Relaxed structures: amorphous SiO2/HfO2 with an oxide layer of 75% Sn and 25% Po

Each slab has the added oxide between SiO2 below and HfO2 above. Learned potentials melted, quenched and relaxed it. DFT then relaxed only its middle, for up to 12 steps.

A slab (Hf24O112Po2Si24Sn6), relaxed in r2SCAN:
168
Lattice="10.5 0 0 0 10.5 0 0 0 30" pbc="T T F"
O 3.78 10.468 5.476
O 1.109 0.936 5.555
O 6.567 9.819 5.735
O 9.047 0.356 5.766
O 8.426 7.992 5.893
Si 2.573 0.771 6.236
Si 8.095 9.594 6.267
Si 10.237 1.318 6.39
O 10.096 2.97 6.4
O 6.473 6.124 6.392
Si 5.128 10.182 6.4
O 3.135 2.263 6.574
O 8.878 5.301 6.639
Si 7.968 6.648 6.749
O 5.051 3.951 6.919
O 5.435 1.147 7.082
O 4.681 8.892 7.285
Si 4.541 2.48 7.37
Si 9.962 4.317 7.362
Si 5.628 5.337 7.543
O 0.673 5.413 7.642
O 2.347 10.496 7.671
O 10.433 0.871 7.945
O 8.275 9.634 7.88
O 2.32 7.533 8.06
O 4.578 6.407 8.15
O 7.896 7.128 8.318
Si 3.906 7.888 8.299
Si 0.96 6.769 8.536
O 10.276 7.886 8.523
O 6.603 4.826 8.741
Si 1.273 0.52 8.776
O 9.624 3.639 8.809
Si 8.754 8.41 8.832
O 4.354 2.448 8.977
O 1.974 1.723 9.634
O 3.833 8.251 9.914
O 0.743 10.006 9.924
O 0.862 6.145 10.05
Si 3.448 2.104 10.222
Si 7.328 4.86 10.206
Si 9.347 2.992 10.28
O 8.748 9.159 10.258
O 9.508 1.399 10.433
O 8.672 5.803 10.423
O 7.786 3.341 10.548
Si 9.834 10.315 10.71
O 4.273 0.95 10.982
Si 10.189 5.573 11.033
O 3.397 3.363 11.218
O 10.285 3.942 11.244
O 6.29 5.289 11.355
Si 3.595 8.05 11.529
O 5.009 7.456 12.072
O 2.273 7.327 12.219
O 3.462 9.43 12.284
O 9.949 10.098 12.263
O 10.342 6.42 12.41
Si 4.128 0.352 12.47
Si 5.511 6 12.541
Si 3.557 3.78 12.766
O 4.039 5.31 12.757
O 5.571 0.256 13.179
O 2.888 1.112 13.174
Si 0.987 7.211 13.251
O 2.074 3.59 13.425
O 4.646 3.023 13.695
O 0.375 1.579 13.989
Si 1.895 2.07 13.988
O 6.168 6.089 14.025
O 8.035 0.958 14.057
O 0.477 8.538 14.075
Hf 9.76 10.471 14.14
Si 6.604 0.31 14.434
O 1.469 6.202 14.517
O 8.976 5.365 14.889
O 7.156 9.38 15.03
Po 4.102 6.675 15.202
O 4.546 8.601 15.344
O 2.432 2.079 15.516
Sn 4.962 2.753 15.642
O 5.731 0.928 15.688
O 6.684 3.637 15.778
Sn 0.184 5.27 15.771
Sn 7.277 5.482 15.864
O 10.47 0.006 16.178
O 5.614 6.54 16.548
Po 1.379 8.618 16.519
Hf 6.283 8.601 16.607
O 0.088 3.509 16.703
O 2.934 7.062 16.849
O 7.878 7.399 16.765
Sn 1.038 1.639 16.868
O 3.929 3.842 16.862
O 0.059 6.902 16.959
O 2.464 10.463 17.136
O 7.852 5.08 17.864
O 7.032 9.508 18.279
O 10.145 1.647 18.511
O 2.169 2.137 18.483
Hf 8.958 6.917 18.465
O 1.802 8.414 18.529
O 4.581 8.783 18.544
O 7.608 1.838 18.631
O 4.757 1.764 18.655
O 2.285 5.298 18.681
O 9.719 8.877 18.69
Sn 3.521 0.147 18.831
Hf 8.85 3.526 18.774
O 4.79 5.47 18.829
Hf 3.559 3.694 18.856
O 10.04 5.238 18.873
Sn 3.405 7.03 18.931
Hf 8.654 0.118 19.029
O 7.292 7.129 19.774
Hf 6.178 1.893 20.132
Hf 6.084 8.891 20.118
O 2.007 0.048 20.15
Hf 0.945 1.88 20.204
O 7.343 3.761 20.169
Hf 0.993 5.333 20.238
Hf 6.184 5.438 20.193
Hf 0.707 8.777 20.194
O 7.321 0.077 20.534
O 2.085 3.559 20.505
O 2.096 7.107 20.533
O 4.776 0.048 20.556
O 10.013 0.105 20.636
O 9.98 3.389 20.559
O 4.847 3.558 20.578
O 10.019 7.096 20.589
O 4.85 7.204 20.658
O 0.676 1.836 22.283
O 5.929 1.836 22.289
O 0.679 5.332 22.281
O 5.928 5.338 22.289
O 0.678 8.833 22.283
O 5.931 8.833 22.287
O 3.403 1.839 22.485
O 8.649 1.837 22.477
O 3.401 5.34 22.483
O 8.651 5.34 22.476
O 3.401 8.84 22.485
O 8.653 8.837 22.477
Hf 4.517 0.089 22.776
Hf 9.766 0.089 22.765
Hf 4.517 3.59 22.774
Hf 9.766 3.588 22.763
Hf 4.515 7.091 22.775
Hf 9.767 7.088 22.764
Hf 1.93 1.837 23.869
Hf 7.183 1.836 23.871
Hf 1.929 5.336 23.869
Hf 7.184 5.338 23.87
Hf 1.928 8.837 23.87
Hf 7.185 8.835 23.871
O 0.637 0.087 24.238
O 5.891 0.087 24.245
O 0.636 3.588 24.237
O 5.89 3.59 24.246
O 0.636 7.088 24.238
O 5.889 7.092 24.245
O 3.077 0.089 24.3
O 8.332 0.087 24.292
O 3.078 3.588 24.297
O 8.33 3.588 24.289
O 3.075 7.088 24.298
O 8.332 7.086 24.294

A slab (Hf24O112Po2Si24Sn6), relaxed in r2SCAN:
168
Lattice="10.5 0 0 0 10.5 0 0 0 29" pbc="T T F"
O 2.121 7.28 5.044
O 0.8 4.905 5.061
O 3.674 9.359 5.35
O 0.813 2.128 5.406
O 10.127 7.461 5.416
O 4.831 1.484 5.454
O 3.021 3.514 5.521
Si 0.868 6.426 5.628
O 6.137 9.443 5.685
Si 1.425 3.586 5.809
O 0.05 10.174 5.819
Si 4.831 10.38 5.928
Si 3.241 7.932 6.016
Si 4.372 2.923 6.21
O 5.405 4.219 6.194
O 4.287 6.705 6.201
O 6.742 6.724 6.437
Si 9.913 8.779 6.369
Si 0.687 0.964 6.556
O 8.355 8.876 6.599
Si 6.857 8.357 6.681
Si 5.452 5.758 6.808
O 1.055 6.288 7.247
O 2.126 0.716 7.298
O 1.073 3.748 7.384
O 2.691 8.242 7.534
O 4.603 10.493 7.521
O 10.264 1.556 7.779
O 4.023 2.496 7.753
O 0.096 8.623 7.831
Si 1.317 7.613 8.137
Si 3.498 0.993 8.151
O 6.269 8.581 8.167
O 5.309 5.519 8.414
Si 0.381 2.865 8.539
O 9.647 3.658 9.199
O 2.932 4.862 9.55
O 3.396 0.796 9.731
O 7.626 2.082 9.746
O 1.46 2.689 9.729
Si 4.332 5.663 9.673
O 1.406 7.473 9.744
Si 6.775 8.64 9.704
O 3.947 7.2 9.913
O 8.383 8.815 9.95
Si 8.454 3.406 10.247
O 6.198 10.118 10.23
O 7.65 4.806 10.263
O 6.526 7.222 10.501
Si 2.319 3.781 10.575
Si 6.99 0.966 10.769
Si 2.661 7.666 10.768
O 5.145 5.115 10.956
Si 6.642 5.715 11.144
O 2.999 9.184 11.139
Si 2.995 0.278 11.207
O 3.528 3.045 11.302
Si 8.68 9.284 11.485
O 8.264 0.359 11.581
O 1.43 0.656 11.583
O 6.038 1.924 11.647
O 1.304 4.431 11.693
O 8.998 3.124 11.774
O 10.265 9.058 11.778
O 2.503 6.821 12.129
Si 4.621 2.357 12.288
O 3.889 0.881 12.426
O 7.765 8.493 12.54
Si 0.689 10.101 12.592
O 6.99 5.488 12.716
Po 0.123 2.927 12.953
O 10.183 0.563 13.437
O 4.908 3.359 13.502
Sn 1.619 5.729 13.475
O 1.749 9.382 13.513
O 10.221 4.901 13.78
O 2.225 3.921 14.125
Po 8.163 7.242 14.179
Sn 5.876 4.856 14.415
O 6.232 6.849 14.751
O 9.923 2.499 14.97
O 1.728 7.014 15.002
O 7.199 3.489 15.202
O 8.895 8.857 15.188
Sn 9.566 0.218 15.301
Sn 2.258 8.902 15.334
O 5.21 1.694 15.848
Sn 9.596 4.288 15.806
O 4.403 4.971 15.832
O 3.923 9.712 15.812
O 7.806 0.88 15.89
Si 6.736 2.15 16.02
Sn 2.775 3.763 16.049
O 8.403 5.862 15.961
O 0.889 10.311 16.05
O 0.967 4.712 16.443
O 2.667 2.051 17.108
Hf 4.4 0.522 17.315
O 6.922 2.304 17.628
O 2.793 7.174 17.738
O 9.77 1.734 17.812
O 9.224 4.252 17.767
O 6.23 7.224 17.77
O 9.643 9.767 17.928
O 6.185 10.143 17.922
O 2.942 4.585 17.963
O 6.243 4.723 17.956
O 9.879 6.861 17.976
O 2.717 10.041 18.042
Hf 0.913 0.508 18.144
Hf 4.617 5.963 18.121
Hf 7.932 5.962 18.119
Hf 1.169 5.965 18.219
Hf 8.033 0.611 18.287
O 4.574 2.057 19.001
O 1.173 2.083 19.442
Hf 2.924 3.128 19.386
Hf 9.75 3.153 19.377
Hf 6.319 3.288 19.37
Hf 9.771 8.368 19.425
Hf 2.85 8.535 19.429
Hf 6.198 8.589 19.366
O 4.516 7.285 19.63
O 7.974 7.37 19.587
O 0.922 4.614 19.729
O 1.121 7.379 19.697
O 8.039 2.025 19.764
O 8.023 4.624 19.844
O 0.917 9.87 19.838
O 4.548 4.556 19.855
O 4.509 9.777 19.901
O 7.962 9.833 19.872
O 2.762 3.433 21.499
O 6.259 3.435 21.5
O 9.761 3.43 21.503
O 2.762 8.681 21.515
O 6.26 8.683 21.515
O 9.761 8.679 21.513
O 2.762 0.707 21.702
O 6.264 0.708 21.704
O 9.762 0.702 21.707
O 2.761 5.96 21.699
O 6.267 5.96 21.704
O 9.764 5.957 21.7
Hf 1.012 4.845 21.985
Hf 4.513 4.848 21.985
Hf 8.014 4.845 21.988
Hf 1.013 10.093 21.998
Hf 4.512 10.095 21.998
Hf 8.011 10.093 22
Hf 2.763 2.184 23.084
Hf 6.263 2.183 23.085
Hf 9.763 2.179 23.086
Hf 2.763 7.426 23.094
Hf 6.264 7.428 23.096
Hf 9.764 7.426 23.094
O 1.013 1.035 23.516
O 4.513 1.036 23.515
O 8.013 1.034 23.52
O 1.015 3.474 23.455
O 4.509 3.475 23.455
O 8.008 3.472 23.457
O 1.012 6.279 23.515
O 4.512 6.28 23.514
O 8.018 6.279 23.518
O 1.013 8.721 23.47
O 4.511 8.721 23.47
O 8.008 8.72 23.471

A slab (Hf24O112Po2Si24Sn6), relaxed in r2SCAN:
168
Lattice="10.5 0 0 0 10.5 0 0 0 29" pbc="T T F"
O 8.537 1.519 5.089
O 7.627 9.33 5.125
O 7.318 6.586 5.191
O 9.685 7.836 5.321
O 0.241 3.421 5.431
O 8.149 4.062 5.364
O 1.026 5.926 5.595
Si 9.214 2.897 5.748
O 5.529 4.662 5.736
Si 7.677 0.293 5.819
Si 8.112 7.9 5.755
Si 7.079 5.138 5.925
O 2.837 4.144 5.983
Si 1.261 4.443 6.233
Si 0.442 7.311 6.173
O 6.146 0.677 6.253
O 1.574 8.473 6.439
Si 4.309 4.074 6.661
O 4.557 2.524 6.974
O 8.451 0.153 7.237
O 9.367 2.627 7.346
O 7.882 7.853 7.376
O 7.405 5.312 7.517
Si 5.653 1.527 7.572
O 10.353 6.924 7.624
O 3.285 7.091 7.737
Si 2.449 8.462 7.823
O 0.984 4.418 7.852
Si 8.473 1.536 8.106
O 4.376 4.827 8.096
O 7.002 2.208 8.175
O 3.362 9.729 8.171
Si 7.291 6.694 8.365
O 5.745 7.101 8.513
Si 4.351 6.326 8.672
O 5.201 0.701 8.862
Si 0.107 7.515 9.117
O 1.52 8.35 9.141
Si 3.753 0.231 9.345
O 9.229 1.035 9.432
O 2.696 1.456 9.359
Si 0.619 4.568 9.467
O 8.092 6.622 9.735
O 9.684 8.734 9.657
O 0.476 6.156 9.922
O 1.909 3.898 10.152
O 9.809 3.924 10.271
O 3.963 6.214 10.283
Si 9.46 10.218 10.329
Si 2.725 2.568 10.546
O 4.266 3.001 10.744
O 3.831 9.966 10.753
O 6.437 5.238 11.172
O 8.103 10.034 11.152
O 0.217 0.073 11.269
Si 7.579 6.346 11.264
Sn 4.653 4.684 11.644
Po 2.71 8.459 11.669
O 2.078 1.849 11.839
Si 9.51 4.275 11.877
O 7.091 7.718 11.942
O 8.857 5.758 12.025
Si 7.743 9.125 12.416
Si 1.151 0.687 12.455
O 8.446 3.238 12.614
O 0.438 4.378 12.574
O 4.322 8.663 12.937
O 1.966 9.842 12.933
O 3.372 4.466 13.072
O 6.626 9.996 13.169
O 2.363 7.024 13.284
O 9.062 8.852 13.298
O 5.769 3.604 13.351
Si 5.107 10.001 13.645
O 4.453 0.939 13.78
O 0.486 1.284 13.781
Si 7.362 3.444 13.838
Sn 1.703 5.116 13.852
O 5.517 6.367 14.565
O 7.793 4.699 14.727
Hf 3.928 7.362 14.68
O 6.981 2.155 14.865
Sn 4.765 2.616 14.912
Si 9.242 8.838 14.938
O 5.075 9.27 15.113
O 2.812 2.779 15.314
O 0.797 4.118 15.346
O 0.227 8.262 15.323
O 9.048 10.374 15.404
O 2.772 5.817 15.498
O 8.117 7.806 15.48
Hf 0.893 2.031 15.552
Hf 7.086 6.22 15.819
O 9.464 2.435 16.25
O 2.172 0.074 16.401
Sn 7.891 1.125 16.419
O 3.404 8.15 16.482
O 4.989 1.432 16.63
O 4.668 3.876 16.723
Sn 4.157 10.172 16.662
Hf 2.585 4.357 16.884
Hf 1.309 8.777 16.896
O 8.19 5.384 17.365
O 5.796 6.634 17.419
O 6.914 10.204 17.379
O 1.225 2.891 17.499
Hf 9.686 3.959 17.711
O 0.643 5.43 17.727
O 10.347 9.607 17.775
O 7.255 2.497 17.864
Hf 5.109 2.68 18.439
Hf 4.184 7.362 18.395
O 4.59 9.434 18.425
O 3.202 5.505 18.568
O 2.135 7.832 18.563
O 9.77 2.325 18.909
O 3.248 2.417 18.932
Po 7.238 5.905 19.276
O 8.065 8.201 19.259
Hf 6.558 9.628 19.251
Hf 1.304 2.261 19.512
Hf 1.372 6.092 19.453
O 8.605 4.328 19.604
Sn 9.742 9.379 19.601
O 8.302 0.292 19.771
O 5.864 1.099 19.777
Hf 7.925 2.273 19.771
O 5.896 4.079 19.757
O 0.806 4.164 20.039
O 5.464 7.682 19.951
O 0.561 0.474 20.091
O 0.116 7.59 20.071
O 6.969 2.418 21.646
O 6.967 5.923 21.649
O 6.966 9.429 21.645
O 1.721 2.414 21.667
O 1.72 5.918 21.67
O 1.721 9.421 21.669
O 4.437 5.922 21.847
O 4.437 9.422 21.848
O 4.44 2.421 21.851
O 9.694 2.415 21.855
O 9.694 5.919 21.857
O 9.693 9.418 21.852
Hf 0.312 0.667 22.149
Hf 5.557 0.672 22.129
Hf 5.555 4.172 22.13
Hf 5.554 7.673 22.128
Hf 0.309 4.167 22.152
Hf 0.31 7.67 22.151
Hf 2.976 2.418 23.249
Hf 8.217 2.417 23.235
Hf 2.976 5.92 23.249
Hf 8.217 5.92 23.236
Hf 2.976 9.42 23.25
Hf 8.217 9.421 23.234
O 1.681 0.671 23.626
O 6.924 0.676 23.606
O 1.679 4.169 23.626
O 6.924 4.174 23.603
O 1.68 7.671 23.627
O 6.924 7.679 23.599
O 4.125 0.668 23.667
O 9.367 0.666 23.668
O 4.123 4.171 23.664
O 9.363 4.167 23.667
O 4.124 7.67 23.666
O 9.364 7.67 23.669

A slab (Hf24O112Po2Si24Sn6), relaxed in r2SCAN:
168
Lattice="10.5 0 0 0 10.5 0 0 0 29" pbc="T T F"
O 0.289 7.352 5.055
O 8.168 8.371 5.054
O 7.539 0.433 5.214
O 5.524 9.154 5.185
O 8.546 5.795 5.263
O 2.95 8.216 5.26
O 7.878 3.098 5.589
Si 9.219 7.242 5.588
Si 7.068 9.426 5.655
O 3.415 0.221 5.916
Si 4.06 9.236 5.915
O 9.895 1.526 5.982
O 10.325 4.081 5.96
Si 1.636 7.568 5.981
Si 8.265 1.59 6.091
O 1.94 2.366 6.109
Si 8.732 4.411 6.082
Si 0.412 2.685 6.525
O 2.099 6.208 6.754
Si 2.875 1.327 6.96
O 9.375 7.399 7.206
O 1.203 8.597 7.171
O 7.112 9.356 7.287
O 4.313 8.902 7.466
O 4.19 2.051 7.605
O 8.316 4.594 7.626
O 7.849 1.303 7.669
O 9.588 9.929 7.919
Si 10.303 8.498 7.969
O 1.874 0.763 8.149
O 0.317 2.795 8.154
O 5.764 4.244 8.155
O 3.12 4.274 8.18
Si 2.657 5.803 8.229
Si 8.041 10.284 8.255
Si 4.426 3.384 8.508
O 3.954 6.67 8.685
Si 7.232 4.412 8.801
Si 4.275 8.228 8.943
Si 1.027 1.703 9.171
O 1.38 6.012 9.201
O 0.048 8.557 9.608
O 7.477 5.72 9.73
O 3.003 8.901 9.697
O 7.592 10.322 9.777
O 10.418 0.793 9.938
O 7.366 3.183 9.867
O 5.5 8.177 10.008
O 4.514 2.937 10.053
O 2.039 2.245 10.308
Si 0.047 9.839 10.655
Si 0.972 6.14 10.757
O 9.874 6.316 10.868
Si 3.465 2.28 11.115
Si 8.345 5.898 11.09
Si 2.488 8.731 11.213
Si 7.927 0.144 11.317
Si 7.624 3.136 11.46
O 1.674 7.38 11.474
O 1.41 9.891 11.509
O 1.6 4.91 11.587
O 4.029 0.879 11.677
O 8.274 1.676 11.707
O 9.258 9.723 11.671
O 8.558 4.43 11.816
O 4.222 5.734 11.819
Sn 5.344 7.354 11.84
O 7.429 6.955 11.913
O 3.734 8.637 12.229
O 6.816 10.022 12.268
O 3.385 3.27 12.39
Si 3.007 4.852 12.461
O 6.433 3.298 12.567
Hf 7.743 8.599 13.527
Po 4.515 10.418 13.492
O 0.664 2.907 13.57
O 5.852 7.987 13.666
O 2.64 5.157 13.983
O 9.254 7.378 13.971
O 2.645 0.483 14.243
Po 10.367 4.611 14.365
O 5.742 1.29 14.488
Sn 6.84 2.924 14.455
Sn 1.923 2.347 14.986
O 7.855 9.754 15.03
O 8.561 3.701 15.117
O 0.43 9.103 15.193
O 0.707 6.464 15.337
Si 10.159 7.714 15.304
O 3.679 2.719 15.7
Hf 2.751 5.984 15.867
O 1.02 3.999 15.96
O 4.673 6.336 15.952
Hf 2.076 9.872 16.012
O 4.357 10.005 15.951
O 0.873 1.152 16.145
O 2.766 7.993 16.066
O 6.386 2.925 16.342
Sn 4.962 1.459 16.62
O 9.182 7.684 16.582
Sn 4.82 8.102 16.861
O 8.738 1.398 17.012
Sn 8.06 9.839 17.001
O 6.791 8.144 17.192
Hf 8.195 3.346 17.491
O 9.456 5.077 17.511
O 6.359 0.289 17.623
O 6.749 5.127 17.707
O 2.339 5.592 17.772
O 2.329 10.499 17.87
Hf 8.143 6.595 18.021
O 9.83 9.817 17.976
Hf 0.121 1.202 18.076
Hf 0.765 4.364 18.39
O 4.471 1.994 18.465
O 1.741 2.59 18.57
O 4.047 7.888 18.622
O 9.778 2.918 18.688
O 6.978 2.84 19.086
O 8.517 7.944 19.324
Hf 2.847 1.107 19.462
Hf 6.168 4.642 19.548
Hf 2.733 6.738 19.535
O 1.165 7.969 19.479
Hf 6.31 0.977 19.59
Hf 10.055 8.947 19.845
O 7.992 0.117 20.019
O 0.85 0.314 19.953
O 1.138 5.304 20.019
O 4.387 5.395 20.026
O 7.841 5.494 19.968
O 4.524 0.153 20.116
O 2.748 1.607 21.692
O 6.245 1.604 21.691
O 9.748 1.602 21.691
O 2.741 6.855 21.687
O 6.247 6.853 21.689
O 9.75 6.852 21.689
O 2.746 4.329 21.882
O 6.248 4.327 21.882
O 9.747 4.324 21.878
O 2.748 9.581 21.883
O 6.247 9.577 21.881
O 9.747 9.577 21.88
Hf 0.998 0.197 22.174
Hf 4.498 0.198 22.175
Hf 7.998 0.195 22.173
Hf 0.996 5.447 22.171
Hf 4.497 5.445 22.17
Hf 7.999 5.444 22.171
Hf 2.746 2.862 23.275
Hf 6.247 2.86 23.274
Hf 9.747 2.86 23.273
Hf 2.745 8.11 23.271
Hf 6.246 8.11 23.27
Hf 9.747 8.109 23.272
O 0.997 1.569 23.646
O 4.498 1.57 23.647
O 7.997 1.568 23.643
O 0.996 6.818 23.645
O 4.493 6.82 23.638
O 7.999 6.818 23.641
O 0.995 4.011 23.7
O 4.496 4.011 23.7
O 7.998 4.011 23.701
O 0.996 9.26 23.701
O 4.497 9.26 23.7
O 7.996 9.259 23.7

A slab (Hf24O112Po2Si24Sn6), relaxed in r2SCAN:
168
Lattice="10.5 0 0 0 10.5 0 0 0 29" pbc="T T F"
O 8.62 4.161 5.021
O 5.714 4.137 5.213
O 0.747 5.16 5.179
O 2.702 7.331 5.306
O 5.277 7.773 5.493
O 3.892 2.138 5.641
O 7.341 6.293 5.63
Si 7.195 4.681 5.691
Si 10.064 4.243 5.841
O 3.81 9.864 5.818
O 3.202 4.806 5.929
Si 2.022 5.938 5.896
Si 4.367 3.67 6.064
Si 3.845 8.242 6.061
O 0.061 2.708 6.19
Si 6.628 7.547 6.347
O 7.486 8.92 6.279
O 9.301 0.423 6.459
Si 3.911 0.792 6.599
Si 8.727 9.537 7.11
O 7.202 4.192 7.229
O 9.757 8.275 7.192
Si 9.943 1.676 7.314
O 9.688 4.899 7.292
O 1.394 6.51 7.278
O 2.667 0.768 7.61
O 5.21 1.019 7.595
O 4.679 3.568 7.653
O 3.847 7.892 7.665
O 6.277 7.185 7.914
Si 0.535 7.675 7.999
Si 8.517 4.153 8.149
O 1.433 8.998 8.243
O 8.979 2.593 8.266
O 0.371 0.977 8.445
Si 1.675 0.043 8.647
Si 5.148 2.332 8.582
O 8.257 10.079 8.561
Si 4.896 7.31 8.771
O 6.538 2.777 9.3
O 10.434 6.972 9.334
O 8.255 5.19 9.368
O 4.442 5.868 9.371
O 4.149 1.988 9.808
O 5.182 8.255 10.049
Si 9.568 5.857 10.084
O 2.094 0.146 10.203
Si 8.463 10.174 10.174
O 2.389 4.457 10.279
O 10.341 4.474 10.336
O 9.918 9.545 10.582
Si 3.773 5.207 10.693
O 8.478 1.179 10.769
O 7.38 9.263 11.01
Sn 7.296 2.668 11.101
O 0.96 2.372 11.241
Si 1.119 3.98 11.167
Si 4.419 2.343 11.375
O 4.608 3.978 11.398
Si 6.069 8.379 11.401
Si 1.827 1.04 11.516
O 9.041 6.544 11.461
O 3.544 6.383 11.763
O 5.802 1.797 12.003
O 7.616 4.343 12.04
O 6.558 6.923 12.024
O 3.226 1.58 12.159
O 1.118 7.734 12.263
Si 7.819 5.917 12.375
O 5.165 9.21 12.464
O 1.098 4.704 12.605
Po 10.133 8.989 12.567
O 1.109 0.081 12.652
Sn 2.151 6.286 13.16
O 9.348 0.902 13.626
O 8.301 6.096 13.913
O 3.328 4.894 14.178
Sn 4.44 9.233 14.239
O 3.261 7.557 14.439
O 1.712 2.306 14.586
Hf 0.638 0.717 14.719
Si 8.253 0.836 14.83
O 0.296 9.115 14.773
O 7.711 9.782 14.811
O 7.077 1.922 14.909
O 2.745 10.098 14.942
O 5.73 7.734 15.062
O 10.484 4.15 15.162
Sn 4.676 6.016 15.229
O 1.1 6.479 15.207
Hf 2.023 3.921 15.58
Po 9.542 5.788 15.617
O 6.036 4.684 15.662
O 5.174 10.298 15.811
Sn 1.772 8.318 15.901
O 9.393 0.917 16.06
O 3.91 2.265 16.138
Hf 5.869 2.82 16.283
Sn 6.698 9.089 16.337
O 3.351 5.502 16.604
O 1.245 0.451 16.746
Hf 3.316 0.484 16.909
O 3.292 8.737 17.195
O 8.993 4.737 17.371
O 7.147 2.113 17.587
O 1.605 3.727 17.563
O 0.511 8.548 17.559
O 8.234 9.541 17.657
Hf 10.04 10.454 17.759
O 6.307 7.943 17.872
O 4.744 3.474 18.317
O 4.602 0.212 18.441
Hf 3.353 5.142 18.548
O 2.433 1.417 18.893
Si 8.725 5.045 18.93
O 9.844 1.537 18.996
O 1.662 6.23 18.968
O 4.44 6.611 19.133
Hf 4.494 8.562 19.062
Hf 1.059 2.823 19.242
O 8.872 6.627 19.206
Hf 7.881 8.353 19.335
Hf 7.839 2.368 19.372
O 7.322 4.337 19.372
Hf 1.024 7.939 19.457
Hf 4.38 2.004 19.552
O 9.807 4.13 19.814
O 9.743 9.249 19.782
O 2.635 9.026 19.883
O 2.72 3.817 20.002
O 6.213 9.184 20.021
O 6.246 1.587 20.09
O 0.967 2.809 21.56
O 4.465 2.814 21.558
O 7.973 2.809 21.56
O 0.97 8.058 21.568
O 4.469 8.062 21.566
O 7.978 8.057 21.569
O 0.966 0.086 21.763
O 4.467 0.088 21.757
O 7.97 0.084 21.762
O 0.968 5.337 21.761
O 4.47 5.34 21.753
O 7.97 5.337 21.758
Hf 2.719 4.226 22.041
Hf 6.218 4.227 22.041
Hf 9.719 4.224 22.046
Hf 6.217 9.475 22.05
Hf 2.716 9.474 22.05
Hf 9.719 9.472 22.054
Hf 0.966 1.563 23.148
Hf 4.466 1.564 23.142
Hf 7.968 1.561 23.146
Hf 4.471 6.81 23.148
Hf 0.97 6.809 23.152
Hf 7.972 6.808 23.151
O 2.716 2.859 23.516
O 6.215 2.857 23.512
O 9.717 2.857 23.521
O 2.718 8.106 23.524
O 6.22 8.106 23.521
O 9.722 8.104 23.531
O 2.717 0.418 23.572
O 6.215 0.417 23.57
O 9.716 0.416 23.576
O 2.723 5.663 23.57
O 6.219 5.664 23.569
O 9.718 5.662 23.574
